Relaxed structures: P4/mbm V3B2(201) on Cmcm Zr3AlN(001)

2 cells of V3B2(201) on 5 of Zr3AlN(001), with [11-2] along [510]; the film is strained by +1.5% and +1.1% in the plane and −0.3% along its normal. The learned potential PET-MAD placed the film on the substrate, for up to three pairs of terminations. DFT then relaxed up to 6 Å on each side of the interface, with the rest of the substrate held and the rest of the film rigid, and the same atoms of each slab alone.

The interface (15 Al, 48 B, 15 N, 72 V and 45 Zr atoms), relaxed in r2SCAN+rVV10:
195
Lattice="-8.4029 -5.7634 0 8.4029 -5.7634 0 0 0 38.4" pbc="T T F"
Al -3.362 -8.665 6.997
Al 0 -8.665 6.997
Al 3.361 -8.665 6.997
Al -1.681 -2.901 6.997
Al 1.68 -2.901 6.997
Zr -5.045 -6.263 7.209
Zr -1.684 -6.263 7.209
Zr 1.677 -6.263 7.209
Zr 5.038 -6.263 7.209
Zr -0.003 -0.499 7.209
Zr -1.683 -10.049 8.94
Zr 1.678 -10.049 8.94
Zr -3.363 -4.286 8.94
Zr -0.002 -4.286 8.94
Zr 3.359 -4.286 8.94
N -5.045 -5.781 9.344
N -1.683 -5.781 9.344
N 1.678 -5.781 9.344
N 5.039 -5.781 9.344
N -0.003 -0.018 9.344
Zr -3.363 -7.239 9.702
Zr -0.002 -7.239 9.702
Zr 3.359 -7.239 9.702
Zr -1.683 -1.475 9.702
Zr 1.678 -1.475 9.702
Zr 0 -10.998 11.552
Al -1.681 -8.679 11.571
Al 1.68 -8.679 11.571
Zr -5.042 -5.234 11.552
Zr -1.681 -5.234 11.552
Zr 1.68 -5.234 11.552
Zr 5.042 -5.234 11.552
Al -3.361 -2.915 11.571
Al 0 -2.915 11.571
Al 3.361 -2.915 11.571
Zr -3.361 -7.226 13.412
Zr 0 -7.226 13.412
Zr 3.361 -7.226 13.412
Zr -1.681 -1.463 13.412
Zr 1.681 -1.463 13.412
N -5.042 -5.763 13.794
N -1.681 -5.763 13.794
N 1.681 -5.763 13.794
N 5.042 -5.763 13.794
N 0 0 13.794
Zr -1.678 -10.071 14.187
Zr 1.671 -10.07 14.191
Zr -3.367 -4.307 14.17
Zr 0.001 -4.294 14.187
Zr 3.377 -4.299 14.188
Al 3.35 -8.65 16.049
Zr -1.671 -6.238 16.032
Zr 1.692 -6.236 16.033
Zr -0.012 -0.612 15.964
Al -3.323 -8.607 16.075
Al -0.035 -8.572 16.057
Zr -5.044 -6.281 16.071
Zr 5.034 -6.31 16.05
Al -1.722 -2.921 16.068
Al 1.726 -2.878 16.072
Zr 1.561 -10.029 17.945
Zr -1.668 -10.169 18.033
Zr -3.423 -4.363 18.014
Zr 3.463 -4.259 18.017
N -0.045 -0.079 17.985
Zr 0.032 -4.244 18.07
N -1.722 -5.746 18.178
N 1.828 -5.669 18.229
N 5.014 -5.879 18.314
N -5.086 -5.73 18.405
Zr 3.29 -7.297 18.615
Zr -3.267 -7.309 18.744
Zr 0.106 -7.034 18.683
Zr -1.699 -1.544 18.665
Zr 1.592 -1.338 18.751
B 0.273 -10.877 20.307
B 4.406 -3.481 20.261
B -3.951 -3.399 20.257
B 0.118 -5.135 20.44
V 4.884 -5.672 20.466
V 2.312 -4.751 20.472
V -5.87 -4.692 20.465
V -1.769 -4.006 20.531
V -1.716 -9.588 20.616
V 0.637 -8.731 20.713
V 0.528 -2.949 20.748
V -3.645 -5.673 20.808
V -5.392 -7.713 21.145
B -7.275 -6.429 21.124
B -3.084 -2.132 21.067
B -3.162 -7.957 21.167
V 2.989 -7.635 21.173
V -1.266 -6.748 21.195
B 1.001 -6.459 21.155
V -1.124 -0.964 21.18
B 2.159 -9.278 22.369
B -2.075 -5.113 22.41
B 6.331 -5.124 22.356
B 2.133 -3.534 22.358
V 0.252 -10.494 22.546
V -3.973 -3.874 22.507
V 4.397 -3.918 22.49
V 0.198 -4.752 22.563
V -1.616 -8.641 22.814
V -5.803 -5.758 22.8
V 2.589 -5.761 22.785
V -1.609 -2.868 22.813
V 0.764 -7.615 23.116
V -3.457 -6.785 23.115
V 4.976 -6.776 23.08
V 0.775 -1.852 23.106
B 3.033 -7.997 23.288
B -1.186 -6.395 23.316
B 7.232 -6.385 23.291
B 3.024 -2.253 23.28
B -0.061 -9.277 24.421
B -4.269 -5.115 24.419
B 4.139 -5.122 24.401
B -0.068 -3.511 24.425
V 2.197 -9.666 24.58
V -2.017 -4.725 24.601
V 6.391 -4.729 24.581
V 2.188 -3.911 24.577
V -3.83 -8.645 24.869
V -8.021 -5.757 24.873
V 0.376 -5.763 24.887
V -3.82 -2.868 24.872
V -1.445 -7.622 25.174
V -5.645 -6.781 25.163
V 2.762 -6.777 25.16
V -1.444 -1.853 25.161
B 0.819 -8.005 25.33
B -3.391 -6.395 25.331
B 5.02 -6.394 25.314
B 0.818 -2.241 25.329
B -2.271 -9.278 26.476
B -6.474 -5.119 26.476
B 1.929 -5.119 26.476
B -2.271 -3.514 26.476
V -0.019 -9.665 26.641
V -4.218 -4.731 26.64
V 4.185 -4.731 26.64
V -0.019 -3.902 26.641
V 2.364 -8.641 26.922
V -1.838 -5.755 26.923
V 6.565 -5.755 26.923
V 2.364 -2.877 26.922
V -3.65 -7.614 27.206
V 4.753 -7.614 27.206
V 0.551 -6.782 27.206
V 0.551 -1.019 27.206
B -1.393 -8.008 27.383
B -5.593 -6.388 27.382
B 2.809 -6.388 27.382
B -1.393 -2.245 27.383
B -0.289 -10.881 28.518
B -0.289 -5.118 28.518
B -4.491 -3.516 28.518
B 3.912 -3.516 28.518
V -2.227 -9.673 28.71
V -6.429 -4.724 28.71
V 1.974 -4.724 28.71
V -2.227 -3.91 28.71
V 0.138 -8.643 29.019
V -4.064 -5.754 29.018
V 4.339 -5.754 29.018
V 0.138 -2.88 29.019
V 2.519 -7.617 29.219
V -1.683 -6.78 29.221
V 6.72 -6.78 29.221
V 2.519 -1.854 29.219
B -3.596 -8.013 29.418
B 4.807 -8.013 29.418
B 0.605 -6.384 29.42
B 0.605 -0.621 29.42
V -0.281 -10.56 30.677
B 1.692 -9.284 30.726
B -2.512 -5.111 30.728
B 5.891 -5.111 30.728
V -0.281 -4.797 30.677
V -4.481 -3.834 30.675
V 3.922 -3.834 30.675
B 1.692 -3.521 30.726
V -2.053 -8.589 31.054
V -6.255 -5.805 31.056
V 2.147 -5.805 31.056
V -2.053 -2.826 31.054
V 0.31 -7.534 31.211
V -3.893 -6.863 31.209
V 4.51 -6.863 31.209
V 0.31 -1.771 31.211
B 2.576 -7.947 31.414
B -1.625 -6.447 31.415
B 6.778 -6.447 31.415
B 2.576 -2.183 31.414

The strained slab of P4/mbm V3B2(201) alone (48 B and 72 V atoms), relaxed in r2SCAN+rVV10:
120
Lattice="-8.4029 -5.7634 0 8.4029 -5.7634 0 0 0 25.6" pbc="T T F"
B 0.134 -10.867 7.276
B 0.134 -5.103 7.276
B -4.068 -3.522 7.276
B 4.335 -3.522 7.276
V -1.778 -9.743 7.48
V -5.979 -4.647 7.48
V 2.424 -4.647 7.48
V -1.778 -3.979 7.48
V 0.601 -8.686 7.625
V -3.6 -5.703 7.625
V 4.802 -5.703 7.625
V 0.601 -2.922 7.625
B -3.148 -7.984 7.961
V -5.407 -7.658 8.034
V 2.996 -7.658 8.034
V -1.205 -6.731 8.034
B -7.349 -6.405 7.962
B 1.053 -6.405 7.962
B -3.148 -2.221 7.961
V -1.205 -0.968 8.034
B 2.122 -9.262 9.283
B -2.08 -5.128 9.283
B 6.323 -5.128 9.283
B 2.122 -3.498 9.283
V 0.203 -10.497 9.464
V 0.203 -4.734 9.464
V -3.998 -3.892 9.464
V 4.405 -3.892 9.464
V -1.616 -8.643 9.68
V -5.818 -5.747 9.68
V 2.585 -5.747 9.68
V -1.616 -2.879 9.68
V 0.754 -7.601 9.983
V -3.448 -6.788 9.983
V 4.955 -6.788 9.983
V 0.754 -1.837 9.983
B 3.017 -7.993 10.185
B -1.185 -6.397 10.185
B 7.218 -6.397 10.185
B 3.017 -2.229 10.185
B -0.08 -9.266 11.319
B -4.282 -5.123 11.319
B 4.121 -5.123 11.319
B -0.08 -3.503 11.319
V 2.177 -9.658 11.486
V -2.025 -4.731 11.486
V 6.378 -4.731 11.486
V 2.177 -3.894 11.486
V -3.838 -8.637 11.777
V -8.04 -5.752 11.777
V 0.363 -5.752 11.777
V -3.838 -2.874 11.777
V -1.457 -7.617 12.058
V -5.659 -6.772 12.058
V 2.744 -6.772 12.058
V -1.457 -1.854 12.058
B 0.804 -7.996 12.222
B -3.397 -6.393 12.222
B 5.005 -6.393 12.222
B 0.804 -2.233 12.222
B -2.285 -9.274 13.374
B -6.488 -5.116 13.373
B 1.915 -5.116 13.373
B -2.285 -3.511 13.374
V -0.033 -9.662 13.539
V -4.232 -4.728 13.538
V 4.17 -4.728 13.538
V -0.033 -3.898 13.539
V 2.35 -8.637 13.82
V -1.852 -5.752 13.82
V 6.551 -5.752 13.82
V 2.35 -2.874 13.82
V -3.664 -7.611 14.104
V 4.739 -7.611 14.104
V 0.537 -6.779 14.104
V 0.537 -1.015 14.104
B -1.407 -8.005 14.281
B -5.607 -6.385 14.28
B 2.795 -6.385 14.28
B -1.407 -2.241 14.281
B -0.304 -10.878 15.416
B -0.304 -5.114 15.416
B -4.505 -3.512 15.415
B 3.898 -3.512 15.415
V -2.241 -9.67 15.607
V -6.443 -4.72 15.608
V 1.96 -4.72 15.608
V -2.241 -3.906 15.607
V 0.124 -8.64 15.916
V -4.078 -5.75 15.915
V 4.324 -5.75 15.915
V 0.124 -2.876 15.916
V 2.505 -7.614 16.117
V -1.697 -6.776 16.119
V 6.706 -6.776 16.119
V 2.505 -1.851 16.117
B -3.61 -8.01 16.316
B 4.793 -8.01 16.316
B 0.591 -6.381 16.317
B 0.591 -0.617 16.317
V -0.296 -10.557 17.574
B 1.678 -9.281 17.623
B -2.526 -5.108 17.625
B 5.877 -5.108 17.625
V -0.295 -4.793 17.574
V -4.495 -3.831 17.573
V 3.908 -3.831 17.573
B 1.678 -3.517 17.623
V -2.067 -8.586 17.952
V -6.27 -5.801 17.953
V 2.133 -5.801 17.953
V -2.067 -2.823 17.952
V 0.296 -7.531 18.108
V -3.907 -6.859 18.107
V 4.496 -6.859 18.107
V 0.295 -1.767 18.108
B 2.561 -7.943 18.311
B -1.639 -6.443 18.313
B 6.764 -6.443 18.313
B 2.561 -2.18 18.311

The interface (15 Al, 48 B, 15 N, 72 V and 45 Zr atoms), relaxed in r2SCAN+rVV10:
195
Lattice="-8.4029 -5.7634 0 8.4029 -5.7634 0 0 0 38.4" pbc="T T F"
Zr -3.362 -7.25 7.018
Zr 3.36 -7.25 7.018
Zr -0.001 -7.25 7.018
Zr -1.681 -1.487 7.018
Zr 1.68 -1.487 7.018
N -5.047 -5.873 7.25
N -1.686 -5.873 7.25
N 1.675 -5.873 7.25
N 5.036 -5.873 7.25
N -0.006 -0.11 7.25
Zr -1.684 -10.139 7.702
Zr 1.678 -10.139 7.702
Zr -3.364 -4.376 7.702
Zr -0.003 -4.376 7.702
Zr 3.358 -4.376 7.702
Al -3.359 -8.652 9.52
Al 0.002 -8.652 9.52
Al 3.363 -8.652 9.52
Al -1.679 -2.889 9.52
Al 1.682 -2.889 9.52
Zr -5.041 -6.316 9.577
Zr -1.68 -6.316 9.577
Zr 1.681 -6.316 9.577
Zr 5.043 -6.316 9.577
Zr 0.001 -0.553 9.577
Zr -1.682 -10.065 11.407
Zr 1.68 -10.065 11.407
Zr -3.362 -4.301 11.407
Zr -0.001 -4.301 11.407
Zr 3.36 -4.301 11.407
N -5.042 -5.763 11.793
N -1.681 -5.763 11.793
N 1.681 -5.763 11.793
N 5.042 -5.763 11.793
N 0 0 11.793
Zr -3.361 -7.226 12.175
Zr 0 -7.226 12.175
Zr 3.361 -7.226 12.175
Zr -1.681 -1.463 12.175
Zr 1.681 -1.463 12.175
Zr 0.015 -11.024 14.009
Al -1.693 -8.661 13.992
Zr 5.002 -5.263 14.01
Zr -5.049 -5.24 14.043
Zr -1.685 -5.214 14.013
Zr 1.688 -5.246 14.036
Al -3.38 -2.902 14.047
Al 0.017 -2.891 14.04
Al 1.676 -8.677 14.052
Al 3.353 -2.912 14.074
Zr -3.348 -7.18 15.935
Zr -0.048 -7.203 15.907
Zr 3.342 -7.226 15.943
Zr -1.686 -1.475 15.943
Zr 1.682 -1.433 15.974
N -1.687 -5.741 16.239
N 1.682 -5.763 16.306
N 4.993 -5.793 16.257
N -5.04 -5.746 16.31
N -0.001 -0.019 16.256
Zr -1.72 -10.136 16.408
Zr -3.36 -4.267 16.642
Zr 0.029 -4.292 16.587
Zr 1.642 -10.058 16.666
Zr 3.357 -4.281 16.739
Al -2.99 -8.671 18.331
Al -0.303 -8.627 18.397
Al 3.317 -8.786 18.499
Zr 1.603 -6.395 18.512
Al -1.549 -2.861 18.542
Al 1.5 -2.659 18.52
Zr -4.935 -6.402 18.624
Zr 4.965 -6.272 18.581
Zr -1.596 -5.89 18.638
Zr 8.213 -5.892 18.681
B -1.471 -9.847 20.224
B 2.698 -8.111 20.401
B -1.557 -4.072 20.431
B 2.707 -2.447 20.367
V 0.822 -9.359 20.54
V 3.108 -4.651 20.58
V 0.666 -3.727 20.597
V -3.434 -2.928 20.575
V -3.47 -8.604 20.691
V -1.116 -7.629 20.757
V -5.306 -4.635 20.758
V -1.117 -1.822 20.815
B -0.566 -11.104 21.127
B 3.64 -6.84 21.099
V -7.088 -6.614 21.103
B -0.687 -5.403 21.128
B -4.851 -6.899 21.155
V 1.289 -6.563 21.219
V -2.942 -5.701 21.196
V 5.576 -5.665 21.194
B 0.449 -8.216 22.403
B -3.765 -4.054 22.415
B 4.628 -4.087 22.41
B 0.447 -2.459 22.392
V -1.457 -9.444 22.529
V 2.698 -2.847 22.546
V 2.735 -8.581 22.553
V -1.494 -3.686 22.587
V 0.911 -10.457 22.817
V -3.326 -7.583 22.849
V 5.104 -7.572 22.841
V 0.886 -4.701 22.822
V -0.941 -6.558 23.137
V -5.147 -5.716 23.127
V 3.275 -5.729 23.122
V -0.911 -0.786 23.125
B 1.333 -6.943 23.32
B -2.88 -5.335 23.325
B 5.539 -5.337 23.315
B 1.339 -1.177 23.287
B 2.44 -9.82 24.442
B -1.76 -8.223 24.439
B 2.44 -4.064 24.437
B -1.76 -2.451 24.448
V 0.493 -8.608 24.61
V -3.713 -3.669 24.622
V 4.695 -3.674 24.614
V 0.494 -2.839 24.611
V -1.315 -10.459 24.895
V -5.526 -7.582 24.896
V 2.884 -7.575 24.904
V -1.321 -4.701 24.907
V -3.143 -6.564 25.193
V 5.264 -6.561 25.188
V -7.34 -5.717 25.185
V 1.06 -5.718 25.19
B 3.321 -5.336 25.347
B -0.884 -6.947 25.354
B -5.088 -5.337 25.352
B -0.879 -1.179 25.352
B 0.23 -9.825 26.501
B -3.97 -8.22 26.502
B 4.433 -8.22 26.502
B 0.23 -4.061 26.501
V 2.485 -9.436 26.666
V -1.718 -8.607 26.667
V 2.485 -3.673 26.666
V -1.718 -2.843 26.667
V 0.665 -7.582 26.948
V -3.537 -4.697 26.948
V 4.866 -4.697 26.948
V 0.665 -1.819 26.948
V -5.349 -6.556 27.231
V 3.054 -6.556 27.231
V -1.148 -5.724 27.232
V 7.255 -5.724 27.232
B -3.092 -6.95 27.409
B 5.311 -6.95 27.409
B -7.293 -5.33 27.408
B 1.11 -5.33 27.408
B -1.989 -9.823 28.544
B 2.213 -8.221 28.543
B -1.989 -4.06 28.544
B 2.213 -2.457 28.543
V 0.275 -9.429 28.736
V -3.926 -8.615 28.735
V 0.275 -3.666 28.736
V -3.926 -2.852 28.735
V -1.561 -7.585 29.044
V -5.763 -4.695 29.043
V 2.639 -4.695 29.043
V -1.561 -1.821 29.044
V 0.82 -6.559 29.245
V -3.382 -5.722 29.246
V 5.021 -5.722 29.246
V 0.82 -0.796 29.245
B -5.295 -6.955 29.444
B 3.107 -6.955 29.444
B -1.094 -5.326 29.445
B 7.309 -5.326 29.445
V -1.981 -9.502 30.702
V 2.223 -8.54 30.701
V -1.981 -3.739 30.702
V 2.222 -2.776 30.701
B -0.007 -8.226 30.751
B -4.211 -4.053 30.753
B 4.192 -4.053 30.753
B -0.007 -2.463 30.751
V 0.448 -10.51 31.081
V -3.752 -7.531 31.08
V 4.651 -7.531 31.08
V 0.448 -4.746 31.081
V -1.39 -6.476 31.236
V 7.013 -6.476 31.236
V -5.592 -5.805 31.235
V 2.811 -5.805 31.235
B 0.876 -6.889 31.439
B -3.324 -5.389 31.441
B 5.079 -5.389 31.441
B 0.876 -1.125 31.439
